Relaxed structures: MgCd2Hg2Te5

In MgCd2Hg2Te5, every Hg atom was replaced by Be, Zn or Sn. Each began in the structure of MgCd2Hg2Te5, and the atoms and the lattice relaxed within its symmetry.

MgCd2Hg2Te5 (I-4m2), relaxed in r2SCAN (our DFT code):
{"group": "I-4m2", "cell": {"a": 4.641, "c": 32.553}, "sites": [["Cd", "4e", 0, 0, 0.4012], ["Hg", "4e", 0, 0, 0.1996], ["Mg", "2a", 0, 0, 0], ["Te", "2c", 0, 0.5, 0.25], ["Te", "4f", 0, 0.5, 0.0482], ["Te", "4f", 0, 0.5, 0.6489]]}

MgCd2Hg2Te5 (I-4m2), relaxed in AM05 (VASP):
{"group": "I-4m2", "cell": {"a": 4.626, "c": 32.418}, "sites": [["Cd", "4e", 0, 0, 0.4009], ["Hg", "4e", 0, 0, 0.1997], ["Mg", "2a", 0, 0, 0], ["Te", "2c", 0, 0.5, 0.25], ["Te", "4f", 0, 0.5, 0.0488], ["Te", "4f", 0, 0.5, 0.6491]]}

MgCd2Hg2Te5 (I-4m2), relaxed in vdW-DF3-opt2 (Quantum ESPRESSO):
{"group": "I-4m2", "cell": {"a": 4.646, "c": 32.486}, "sites": [["Cd", "4e", 0, 0, 0.4016], ["Hg", "4e", 0, 0, 0.1993], ["Mg", "2a", 0, 0, 0], ["Te", "2c", 0, 0.5, 0.25], ["Te", "4f", 0, 0.5, 0.0479], ["Te", "4f", 0, 0.5, 0.6484]]}

MgCd2Hg2Te5 (I-4m2), relaxed in r2SCAN+SOC (our DFT code):
{"group": "I-4m2", "cell": {"a": 4.634, "c": 32.513}, "sites": [["Cd", "4e", 0, 0, 0.4009], ["Hg", "4e", 0, 0, 0.1998], ["Mg", "2a", 0, 0, 0], ["Te", "2c", 0, 0.5, 0.25], ["Te", "4f", 0, 0.5, 0.0484], ["Te", "4f", 0, 0.5, 0.6494]]}

MgCd2Hg2Te5 (I-4m2), relaxed in HISS (our DFT code):
{"group": "I-4m2", "cell": {"a": 4.605, "c": 32.478}, "sites": [["Cd", "4e", 0, 0, 0.4007], ["Hg", "4e", 0, 0, 0.1999], ["Mg", "2a", 0, 0, 0], ["Te", "2c", 0, 0.5, 0.25], ["Te", "4f", 0, 0.5, 0.0487], ["Te", "4f", 0, 0.5, 0.6496]]}

MgCd2Be2Te5 (I-4m2), relaxed in PBEsol (our DFT code):
{"group": "I-4m2", "cell": {"a": 4.28, "c": 31.396}, "sites": [["Be", "4e", 0, 0, 0.2083], ["Cd", "4e", 0, 0, 0.3888], ["Mg", "2a", 0, 0, 0], ["Te", "2c", 0, 0.5, 0.25], ["Te", "4f", 0, 0.5, 0.055], ["Te", "4f", 0, 0.5, 0.6678]]}

MgCd2Be2Te5 (I-4m2), relaxed in vdW-DF3-opt2 (Quantum ESPRESSO):
{"group": "I-4m2", "cell": {"a": 4.303, "c": 31.657}, "sites": [["Be", "4e", 0, 0, 0.2083], ["Cd", "4e", 0, 0, 0.3891], ["Mg", "2a", 0, 0, 0], ["Te", "2c", 0, 0.5, 0.25], ["Te", "4f", 0, 0.5, 0.0543], ["Te", "4f", 0, 0.5, 0.6679]]}

MgCd2Be2Te5 (I-4m2), relaxed in r2SCAN+SOC (our DFT code):
{"group": "I-4m2", "cell": {"a": 4.317, "c": 31.702}, "sites": [["Be", "4e", 0, 0, 0.2081], ["Cd", "4e", 0, 0, 0.3894], ["Mg", "2a", 0, 0, 0], ["Te", "2c", 0, 0.5, 0.25], ["Te", "4f", 0, 0.5, 0.0542], ["Te", "4f", 0, 0.5, 0.6673]]}

MgCd2Be2Te5 (I-4m2), relaxed in HISS (our DFT code):
{"group": "I-4m2", "cell": {"a": 4.292, "c": 31.612}, "sites": [["Be", "4e", 0, 0, 0.2081], ["Cd", "4e", 0, 0, 0.3893], ["Mg", "2a", 0, 0, 0], ["Te", "2c", 0, 0.5, 0.25], ["Te", "4f", 0, 0.5, 0.0545], ["Te", "4f", 0, 0.5, 0.6673]]}

MgCd2Zn2Te5 (I-4m2), relaxed in PBEsol (our DFT code):
{"group": "I-4m2", "cell": {"a": 4.454, "c": 31.654}, "sites": [["Cd", "4e", 0, 0, 0.3946], ["Mg", "2a", 0, 0, 0], ["Te", "2c", 0, 0.5, 0.25], ["Te", "4f", 0, 0.5, 0.052], ["Te", "4f", 0, 0.5, 0.6588], ["Zn", "4e", 0, 0, 0.2042]]}

MgCd2Zn2Te5 (I-4m2), relaxed in vdW-DF3-opt2 (Quantum ESPRESSO):
{"group": "I-4m2", "cell": {"a": 4.489, "c": 31.873}, "sites": [["Cd", "4e", 0, 0, 0.395], ["Mg", "2a", 0, 0, 0], ["Te", "2c", 0, 0.5, 0.25], ["Te", "4f", 0, 0.5, 0.0513], ["Te", "4f", 0, 0.5, 0.6586], ["Zn", "4e", 0, 0, 0.2041]]}

MgCd2Zn2Te5 (I-4m2), relaxed in r2SCAN+SOC (our DFT code):
{"group": "I-4m2", "cell": {"a": 4.489, "c": 31.954}, "sites": [["Cd", "4e", 0, 0, 0.3949], ["Mg", "2a", 0, 0, 0], ["Te", "2c", 0, 0.5, 0.25], ["Te", "4f", 0, 0.5, 0.0514], ["Te", "4f", 0, 0.5, 0.6587], ["Zn", "4e", 0, 0, 0.2042]]}

MgCd2Zn2Te5 (I-4m2), relaxed in HISS (our DFT code):
{"group": "I-4m2", "cell": {"a": 4.471, "c": 31.92}, "sites": [["Cd", "4e", 0, 0, 0.3951], ["Mg", "2a", 0, 0, 0], ["Te", "2c", 0, 0.5, 0.25], ["Te", "4f", 0, 0.5, 0.0516], ["Te", "4f", 0, 0.5, 0.6582], ["Zn", "4e", 0, 0, 0.204]]}

MgCd2Sn2Te5 (I-4m2), unstable to distortion according to a learned potential, relaxed in PBEsol (our DFT code):
{"group": "I-4m2", "cell": {"a": 4.613, "c": 35.377}, "sites": [["Cd", "4e", 0, 0, 0.41], ["Mg", "2a", 0, 0, 0], ["Sn", "4e", 0, 0, 0.193], ["Te", "2c", 0, 0.5, 0.25], ["Te", "4f", 0, 0.5, 0.0444], ["Te", "4f", 0, 0.5, 0.6362]]}

MgCd2Sn2Te5 (I-4m2), unstable to distortion according to a learned potential, relaxed in AM05 (VASP):
{"group": "I-4m2", "cell": {"a": 4.66, "c": 35.305}, "sites": [["Cd", "4e", 0, 0, 0.4099], ["Mg", "2a", 0, 0, 0], ["Sn", "4e", 0, 0, 0.1931], ["Te", "2c", 0, 0.5, 0.25], ["Te", "4f", 0, 0.5, 0.0444], ["Te", "4f", 0, 0.5, 0.6364]]}

MgCd2Sn2Te5 (I-4m2), unstable to distortion according to a learned potential, relaxed in vdW-DF3-opt2 (Quantum ESPRESSO):
{"group": "I-4m2", "cell": {"a": 4.632, "c": 35.763}, "sites": [["Cd", "4e", 0, 0, 0.4102], ["Mg", "2a", 0, 0, 0], ["Sn", "4e", 0, 0, 0.193], ["Te", "2c", 0, 0.5, 0.25], ["Te", "4f", 0, 0.5, 0.0437], ["Te", "4f", 0, 0.5, 0.6363]]}

MgCd2Sn2Te5 (I-4m2), unstable to distortion according to a learned potential, relaxed in r2SCAN+SOC (our DFT code):
{"group": "I-4m2", "cell": {"a": 4.657, "c": 35.699}, "sites": [["Cd", "4e", 0, 0, 0.4104], ["Mg", "2a", 0, 0, 0], ["Sn", "4e", 0, 0, 0.1928], ["Te", "2c", 0, 0.5, 0.25], ["Te", "4f", 0, 0.5, 0.0438], ["Te", "4f", 0, 0.5, 0.6359]]}

MgCd2Sn2Te5 (I-4m2), unstable to distortion according to a learned potential, relaxed in HISS (our DFT code):
{"group": "I-4m2", "cell": {"a": 4.65, "c": 35.45}, "sites": [["Cd", "4e", 0, 0, 0.4103], ["Mg", "2a", 0, 0, 0], ["Sn", "4e", 0, 0, 0.1928], ["Te", "2c", 0, 0.5, 0.25], ["Te", "4f", 0, 0.5, 0.044], ["Te", "4f", 0, 0.5, 0.6359]]}
